Relaxed structures from a DFT study of SiH4 adsorbed on Si-terminated C54-TiSi2(111) precovered with 10.3 Cl per nm²

They can include metastable forms and reference structures, such as a clean host or a free molecule. Learned potentials proposed many of the starting structures, and made any amorphous part.

A slab (Cl14H4Si49Ti24), relaxed in rev-vdW-DF2 with the first 30 atoms held:
91
Lattice="11.8869 0 0 -3.2621 11.4608 0 0 0 27.5" pbc="T T F"
Si 0.07 2.651 6
Si 6.014 2.651 6
Si 2.945 6.471 6
Si 8.889 6.471 6
Si -0.123 10.292 6
Si 5.82 10.292 6
Si 3.042 1.896 6.934
Si 8.986 1.896 6.934
Si -0.026 5.716 6.934
Si 5.917 5.716 6.934
Si 2.849 9.536 6.934
Si 8.792 9.536 6.934
Ti 5.072 0.384 7.256
Ti 11.016 0.384 7.256
Ti 2.004 4.204 7.256
Ti 7.947 4.204 7.256
Ti -1.065 8.024 7.256
Ti 4.879 8.024 7.256
Ti -0.968 3.448 8.19
Ti 4.975 3.448 8.19
Ti 1.907 7.269 8.19
Ti 7.85 7.269 8.19
Ti -1.162 11.089 8.19
Ti 4.782 11.089 8.19
Si 1.062 1.936 8.512
Si 7.005 1.936 8.512
Si 3.937 5.757 8.512
Si 9.88 5.757 8.512
Si 0.868 9.577 8.512
Si 6.812 9.577 8.512
Si 0.953 5.03 9.435
Si 6.897 5.029 9.435
Si 3.809 8.847 9.45
Si 3.964 1.228 9.46
Si 9.908 1.228 9.46
Si -2.134 8.846 9.45
Si 2.935 3.503 9.703
Si 8.88 3.503 9.704
Si -0.145 7.234 9.699
Si 5.798 7.232 9.697
Si 2.685 11.118 9.716
Si 8.628 11.117 9.716
Si 0.048 2.698 10.556
Si 5.993 2.699 10.556
Si -0.249 10.345 10.569
Si 5.694 10.345 10.569
Si 2.876 6.492 10.709
Si 8.82 6.493 10.71
Ti 1.747 8.821 11.02
Ti 7.69 8.821 11.019
Ti -1.009 4.969 11.102
Ti 4.934 4.968 11.101
Ti 2.059 1.184 11.26
Ti 8.002 1.184 11.261
Ti -1.222 8 11.857
Ti 4.723 8.002 11.852
Ti 4.96 0.32 12.027
Ti 10.903 0.321 12.026
Si 4.059 2.752 12.044
Si 10.002 2.753 12.047
Ti 1.92 4.152 11.958
Ti 7.864 4.153 11.959
Si 0.852 6.548 12.072
Si 6.794 6.548 12.071
Si -2.249 10.247 12.155
Si 3.697 10.249 12.155
Si 0.263 2.544 13.154
Si 6.206 2.543 13.153
Si 0.276 9.508 13.187
Si 6.221 9.506 13.186
Cl 3.053 0.395 13.564
Cl 8.997 0.393 13.565
Si -1.525 5.559 13.559
Si 4.416 5.556 13.554
Cl 3.452 7.519 13.968
Cl 9.4 7.519 13.991
Cl -3.038 10.863 14.16
Cl 2.906 10.857 14.163
Cl 2.685 4.433 14.368
Cl 8.629 4.436 14.372
Cl -0.308 5.636 15.246
Cl 0.412 9.124 15.233
Cl 6.365 9.115 15.228
Cl 0.214 2.374 15.259
Cl 6.153 2.374 15.258
Cl 5.622 5.64 15.252
H 2.441 6.56 16.846
H 3.502 8.747 16.97
Si 2.901 7.64 17.765
H 1.736 8.156 18.537
H 3.919 7.089 18.703

A slab (Cl14H4Si49Ti24), relaxed in rev-vdW-DF2 with the first 30 atoms held:
91
Lattice="11.8869 0 0 -3.2621 11.4608 0 0 0 27.5" pbc="T T F"
Si 0.07 2.651 6
Si 6.014 2.651 6
Si 2.945 6.471 6
Si 8.889 6.471 6
Si -0.123 10.292 6
Si 5.82 10.292 6
Si 3.042 1.896 6.934
Si 8.986 1.896 6.934
Si -0.026 5.716 6.934
Si 5.917 5.716 6.934
Si 2.849 9.536 6.934
Si 8.792 9.536 6.934
Ti 5.072 0.384 7.256
Ti 11.016 0.384 7.256
Ti 2.004 4.204 7.256
Ti 7.947 4.204 7.256
Ti -1.065 8.024 7.256
Ti 4.879 8.024 7.256
Ti -0.968 3.448 8.19
Ti 4.975 3.448 8.19
Ti 1.907 7.269 8.19
Ti 7.85 7.269 8.19
Ti -1.162 11.089 8.19
Ti 4.782 11.089 8.19
Si 1.062 1.936 8.512
Si 7.005 1.936 8.512
Si 3.937 5.757 8.512
Si 9.88 5.757 8.512
Si 0.868 9.577 8.512
Si 6.812 9.577 8.512
Si 0.953 5.03 9.435
Si 6.897 5.029 9.435
Si 3.809 8.847 9.45
Si 3.964 1.228 9.46
Si 9.908 1.228 9.46
Si -2.134 8.846 9.45
Si 2.935 3.503 9.703
Si 8.88 3.503 9.704
Si -0.146 7.234 9.699
Si 5.798 7.232 9.697
Si 2.685 11.118 9.716
Si 8.628 11.117 9.716
Si 0.048 2.698 10.556
Si 5.993 2.699 10.556
Si -0.249 10.344 10.569
Si 5.694 10.345 10.569
Si 2.876 6.492 10.709
Si 8.82 6.493 10.71
Ti 1.747 8.821 11.02
Ti 7.69 8.821 11.019
Ti -1.009 4.969 11.102
Ti 4.934 4.968 11.1
Ti 2.059 1.184 11.259
Ti 8.002 1.184 11.261
Ti -1.222 8 11.858
Ti 4.723 8.002 11.853
Ti 4.96 0.319 12.027
Ti 10.903 0.321 12.026
Si 4.059 2.751 12.044
Si 10.003 2.753 12.047
Ti 1.92 4.152 11.958
Ti 7.864 4.153 11.96
Si 0.852 6.548 12.072
Si 6.794 6.548 12.071
Si -2.249 10.247 12.155
Si 3.697 10.249 12.155
Si 0.263 2.544 13.154
Si 6.205 2.544 13.154
Si 0.276 9.507 13.187
Si 6.221 9.506 13.186
Cl 3.054 0.394 13.564
Cl 8.997 0.393 13.565
Si -1.525 5.559 13.559
Si 4.417 5.555 13.554
Cl 3.452 7.519 13.968
Cl 9.4 7.519 13.991
Cl -3.038 10.862 14.16
Cl 2.907 10.858 14.162
Cl 2.686 4.431 14.367
Cl 8.629 4.436 14.372
Cl -0.307 5.635 15.246
Cl 0.415 9.122 15.233
Cl 6.364 9.115 15.228
Cl 0.214 2.374 15.259
Cl 6.152 2.374 15.258
Cl 5.622 5.64 15.252
H 2.442 6.513 16.844
H 3.514 8.694 16.993
Si 2.912 7.578 17.776
H 1.753 8.089 18.56
H 3.933 7.009 18.7

A slab (Cl14H4Si49Ti24), relaxed in rev-vdW-DF2 with the first 30 atoms held:
91
Lattice="11.8869 0 0 -3.2621 11.4608 0 0 0 27.5" pbc="T T F"
Si 0.07 2.651 6
Si 6.014 2.651 6
Si 2.945 6.471 6
Si 8.889 6.471 6
Si -0.123 10.292 6
Si 5.82 10.292 6
Si 3.042 1.896 6.934
Si 8.986 1.896 6.934
Si -0.026 5.716 6.934
Si 5.917 5.716 6.934
Si 2.849 9.536 6.934
Si 8.792 9.536 6.934
Ti 5.072 0.384 7.256
Ti 11.016 0.384 7.256
Ti 2.004 4.204 7.256
Ti 7.947 4.204 7.256
Ti -1.065 8.024 7.256
Ti 4.879 8.024 7.256
Ti -0.968 3.448 8.19
Ti 4.975 3.448 8.19
Ti 1.907 7.269 8.19
Ti 7.85 7.269 8.19
Ti -1.162 11.089 8.19
Ti 4.782 11.089 8.19
Si 1.062 1.936 8.512
Si 7.005 1.936 8.512
Si 3.937 5.757 8.512
Si 9.88 5.757 8.512
Si 0.868 9.577 8.512
Si 6.812 9.577 8.512
Si 9.932 1.234 9.412
Si 0.96 5.024 9.402
Si 6.824 5.031 9.381
Si -2.121 8.867 9.426
Si 3.948 1.246 9.455
Si 3.745 8.826 9.453
Si 2.63 11.166 9.647
Si 2.934 3.494 9.691
Si -0.172 7.259 9.655
Si 5.752 7.319 9.653
Si 8.633 11.11 9.691
Si 8.86 3.496 9.8
Si -0.017 2.664 10.557
Si 6.027 2.784 10.626
Si -0.235 10.312 10.57
Si 2.862 6.484 10.686
Si 8.912 6.567 10.656
Si 5.85 10.365 10.687
Ti 7.721 8.743 10.937
Ti -1.046 4.944 10.998
Ti 8.037 1.214 11.137
Ti 4.857 5.019 11.101
Ti 2.011 1.171 11.215
Ti 1.786 8.802 11.258
Si 6.838 6.414 11.794
Si 3.734 10.452 11.758
Ti 10.942 0.393 11.944
Ti 1.853 4.172 11.857
Si 0.744 6.469 11.919
Ti -1.191 8.045 11.885
Ti 4.736 8.012 11.855
Ti 4.869 0.326 12.024
Si 4.04 2.781 12.043
Si -2.324 10.223 12.093
Si 10.072 2.754 12.213
Ti 7.891 4.143 12.315
Si 6.526 2.055 13.034
Si 0.434 2.448 13.134
Si 9.91 5.587 13.296
Cl 6.79 8.074 13.288
Si 0.255 9.619 13.254
Cl 2.997 8.142 13.444
Cl 2.869 0.385 13.496
Si 8.843 0.674 13.563
H 6.702 4.919 13.681
Si 4.249 5.098 13.719
H 8.586 3.666 14.006
Cl 8.463 10.736 14.04
Cl 2.054 5.251 14.119
Cl 9.709 7.597 14.106
Cl 5.785 0.578 14.502
Cl 5.108 10.281 14.488
Cl 4.274 3.313 14.939
Si 7.559 4.488 14.895
Cl -1.026 4.909 15.064
Cl 0.803 2.188 15.195
Cl 0.539 9.349 15.308
Cl 9.243 1.651 15.393
Cl 4.953 6.33 15.354
H 8.101 5.673 15.602
H 6.913 3.547 15.836

A slab (Cl14H4Si49Ti24), relaxed in rev-vdW-DF2 with the first 30 atoms held:
91
Lattice="11.8869 0 0 -3.2621 11.4608 0 0 0 27.5" pbc="T T F"
Si 0.07 2.651 6
Si 6.014 2.651 6
Si 2.945 6.471 6
Si 8.889 6.471 6
Si -0.123 10.292 6
Si 5.82 10.292 6
Si 3.042 1.896 6.934
Si 8.986 1.896 6.934
Si -0.026 5.716 6.934
Si 5.917 5.716 6.934
Si 2.849 9.536 6.934
Si 8.792 9.536 6.934
Ti 5.072 0.384 7.256
Ti 11.016 0.384 7.256
Ti 2.004 4.204 7.256
Ti 7.947 4.204 7.256
Ti -1.065 8.024 7.256
Ti 4.879 8.024 7.256
Ti -0.968 3.448 8.19
Ti 4.975 3.448 8.19
Ti 1.907 7.269 8.19
Ti 7.85 7.269 8.19
Ti -1.162 11.089 8.19
Ti 4.782 11.089 8.19
Si 1.062 1.936 8.512
Si 7.005 1.936 8.512
Si 3.937 5.757 8.512
Si 9.88 5.757 8.512
Si 0.868 9.577 8.512
Si 6.812 9.577 8.512
Si 3.941 1.236 9.447
Si 9.943 1.188 9.429
Si 0.964 5.016 9.408
Si 6.893 5.009 9.439
Si -2.133 8.831 9.422
Si 3.8 8.833 9.434
Si 8.908 3.438 9.713
Si 2.933 3.494 9.706
Si -0.158 7.248 9.652
Si 5.773 7.271 9.717
Si 2.649 11.147 9.664
Si 8.636 11.091 9.683
Si -0.015 2.671 10.559
Si 8.847 6.487 10.644
Si -0.273 10.312 10.552
Si 5.993 2.739 10.69
Si 5.786 10.334 10.711
Si 2.905 6.573 10.817
Ti -1.025 4.977 10.977
Ti 4.852 5.003 11.037
Ti 7.714 8.721 10.95
Ti 1.745 8.836 11.017
Ti 7.981 1.182 11.102
Ti 2.002 1.14 11.211
Ti 10.94 0.369 11.945
Ti 1.849 4.177 11.909
Ti 7.971 4.155 11.931
Si 6.835 6.329 11.949
Ti -1.204 7.969 11.874
Si 3.639 10.336 11.864
Ti 4.841 0.34 12.033
Si 3.981 2.768 12.038
Ti 4.84 8.084 11.994
Si 0.823 6.53 12.063
Si -2.318 10.188 12.08
Si 10.067 2.747 12.229
Si 0.44 2.384 13.111
Si 6.762 1.769 13.153
Si 0.369 9.48 13.151
Si 9.665 5.483 13.303
Cl 6.947 8.065 13.318
Si 4.256 5.157 13.402
Cl 2.866 0.284 13.498
Si 8.958 0.576 13.505
Cl 1.436 5.518 13.983
Cl -2.084 7.517 14.145
Cl 4.749 10.04 14.104
Cl 8.503 10.702 14.053
Cl 7.12 3.562 14.25
Cl 4.073 7.137 14.305
Cl 5.691 0.643 14.632
Cl 10.288 4.629 15.124
Cl 0.911 9.157 15.147
Cl 0.82 2.262 15.184
Cl 4.107 4.069 15.186
Cl 9.218 1.211 15.474
H 7.133 6.075 15.731
H 7.077 8.374 16.504
Si 6.991 6.948 16.934
H 5.667 6.693 17.566
H 8.088 6.642 17.892

A slab (Cl14H4Si49Ti24), relaxed in rev-vdW-DF2 with the first 30 atoms held:
91
Lattice="11.8869 0 0 -3.2621 11.4608 0 0 0 27.5" pbc="T T F"
Si 0.07 2.651 6
Si 6.014 2.651 6
Si 2.945 6.471 6
Si 8.889 6.471 6
Si -0.123 10.292 6
Si 5.82 10.292 6
Si 3.042 1.896 6.934
Si 8.986 1.896 6.934
Si -0.026 5.716 6.934
Si 5.917 5.716 6.934
Si 2.849 9.536 6.934
Si 8.792 9.536 6.934
Ti 5.072 0.384 7.256
Ti 11.016 0.384 7.256
Ti 2.004 4.204 7.256
Ti 7.947 4.204 7.256
Ti -1.065 8.024 7.256
Ti 4.879 8.024 7.256
Ti -0.968 3.448 8.19
Ti 4.975 3.448 8.19
Ti 1.907 7.269 8.19
Ti 7.85 7.269 8.19
Ti -1.162 11.089 8.19
Ti 4.782 11.089 8.19
Si 1.062 1.936 8.512
Si 7.005 1.936 8.512
Si 3.937 5.757 8.512
Si 9.88 5.757 8.512
Si 0.868 9.577 8.512
Si 6.812 9.577 8.512
Si 9.932 1.234 9.412
Si 0.96 5.024 9.402
Si 6.823 5.031 9.381
Si -2.121 8.866 9.426
Si 3.949 1.246 9.456
Si 3.746 8.827 9.453
Si 2.631 11.166 9.649
Si 2.933 3.494 9.69
Si -0.173 7.259 9.655
Si 5.752 7.32 9.653
Si 8.633 11.11 9.691
Si 8.86 3.496 9.799
Si -0.016 2.664 10.557
Si 6.028 2.786 10.625
Si -0.235 10.312 10.571
Si 2.862 6.485 10.686
Si 8.911 6.565 10.658
Si 5.848 10.365 10.686
Ti 7.721 8.743 10.937
Ti -1.045 4.944 10.997
Ti 8.036 1.215 11.135
Ti 4.857 5.019 11.101
Ti 2.011 1.171 11.215
Ti 1.787 8.803 11.258
Si 6.837 6.412 11.795
Si 3.736 10.454 11.765
Ti 10.942 0.392 11.944
Ti 1.853 4.173 11.857
Si 0.744 6.47 11.918
Ti -1.192 8.044 11.887
Ti 4.736 8.012 11.855
Ti 4.868 0.325 12.024
Si 4.04 2.78 12.043
Si -2.324 10.222 12.093
Si 10.072 2.753 12.21
Ti 7.893 4.143 12.315
Si 6.526 2.055 13.032
Si 0.433 2.45 13.133
Si 9.913 5.586 13.296
Cl 6.789 8.072 13.289
Si 0.255 9.618 13.254
Cl 2.996 8.141 13.444
Cl 2.869 0.386 13.495
Si 8.847 0.675 13.56
H 6.715 4.927 13.686
Si 4.248 5.101 13.718
H 8.592 3.658 14.004
Cl 8.463 10.734 14.04
Cl 2.053 5.254 14.117
Cl 9.707 7.595 14.108
Cl 5.784 0.582 14.502
Cl 5.103 10.281 14.48
Cl 4.268 3.314 14.936
Si 7.56 4.466 14.898
Cl -1.019 4.91 15.062
Cl 0.803 2.186 15.194
Cl 0.539 9.35 15.308
Cl 9.243 1.648 15.395
Cl 4.955 6.328 15.354
H 8.112 5.639 15.62
H 6.905 3.52 15.828

A slab (Cl14Si48Ti24), relaxed in rev-vdW-DF2 with the first 30 atoms held:
86
Lattice="11.8869 0 0 -3.2621 11.4608 0 0 0 27.5" pbc="T T F"
Si 0.07 2.651 6
Si 6.014 2.651 6
Si 2.945 6.471 6
Si 8.889 6.471 6
Si -0.123 10.292 6
Si 5.82 10.292 6
Si 3.042 1.896 6.934
Si 8.986 1.896 6.934
Si -0.026 5.716 6.934
Si 5.917 5.716 6.934
Si 2.849 9.536 6.934
Si 8.792 9.536 6.934
Ti 5.072 0.384 7.256
Ti 11.016 0.384 7.256
Ti 2.004 4.204 7.256
Ti 7.947 4.204 7.256
Ti -1.065 8.024 7.256
Ti 4.879 8.024 7.256
Ti -0.968 3.448 8.19
Ti 4.975 3.448 8.19
Ti 1.907 7.269 8.19
Ti 7.85 7.269 8.19
Ti -1.162 11.089 8.19
Ti 4.782 11.089 8.19
Si 1.062 1.936 8.512
Si 7.005 1.936 8.512
Si 3.937 5.757 8.512
Si 9.88 5.757 8.512
Si 0.868 9.577 8.512
Si 6.812 9.577 8.512
Si 0.954 5.03 9.435
Si 6.897 5.03 9.435
Si 3.965 1.228 9.459
Si 9.908 1.228 9.46
Si -2.134 8.846 9.45
Si 3.809 8.846 9.45
Si 2.936 3.503 9.704
Si 8.879 3.503 9.704
Si -0.145 7.233 9.699
Si 5.798 7.233 9.699
Si 2.685 11.117 9.715
Si 8.628 11.117 9.716
Si 0.049 2.699 10.556
Si 5.992 2.699 10.556
Si -0.249 10.344 10.569
Si 5.694 10.345 10.569
Si 2.876 6.492 10.71
Si 8.82 6.493 10.71
Ti 1.746 8.821 11.019
Ti 7.69 8.821 11.019
Ti -1.01 4.969 11.101
Ti 4.934 4.969 11.101
Ti 2.059 1.184 11.259
Ti 8.002 1.184 11.26
Ti -1.222 8 11.857
Ti 4.721 8 11.857
Ti 4.96 0.32 12.025
Ti 10.903 0.32 12.025
Si 4.059 2.752 12.045
Si 10.003 2.752 12.046
Ti 1.92 4.153 11.958
Ti 7.864 4.152 11.959
Si 0.852 6.548 12.071
Si 6.796 6.548 12.07
Si -2.248 10.247 12.154
Si 3.695 10.246 12.154
Si 0.264 2.542 13.153
Si 6.206 2.542 13.152
Si 0.278 9.506 13.185
Si 6.221 9.507 13.185
Cl 3.055 0.392 13.563
Cl 8.998 0.393 13.564
Si -1.525 5.556 13.558
Si 4.419 5.559 13.557
Cl 3.457 7.519 13.99
Cl 9.402 7.516 13.991
Cl -3.036 10.861 14.158
Cl 2.907 10.863 14.158
Cl 2.688 4.434 14.37
Cl 8.632 4.431 14.371
Cl -0.31 5.628 15.247
Cl 5.634 5.631 15.245
Cl 0.427 9.115 15.227
Cl 6.369 9.115 15.227
Cl 0.217 2.37 15.257
Cl 6.154 2.373 15.256
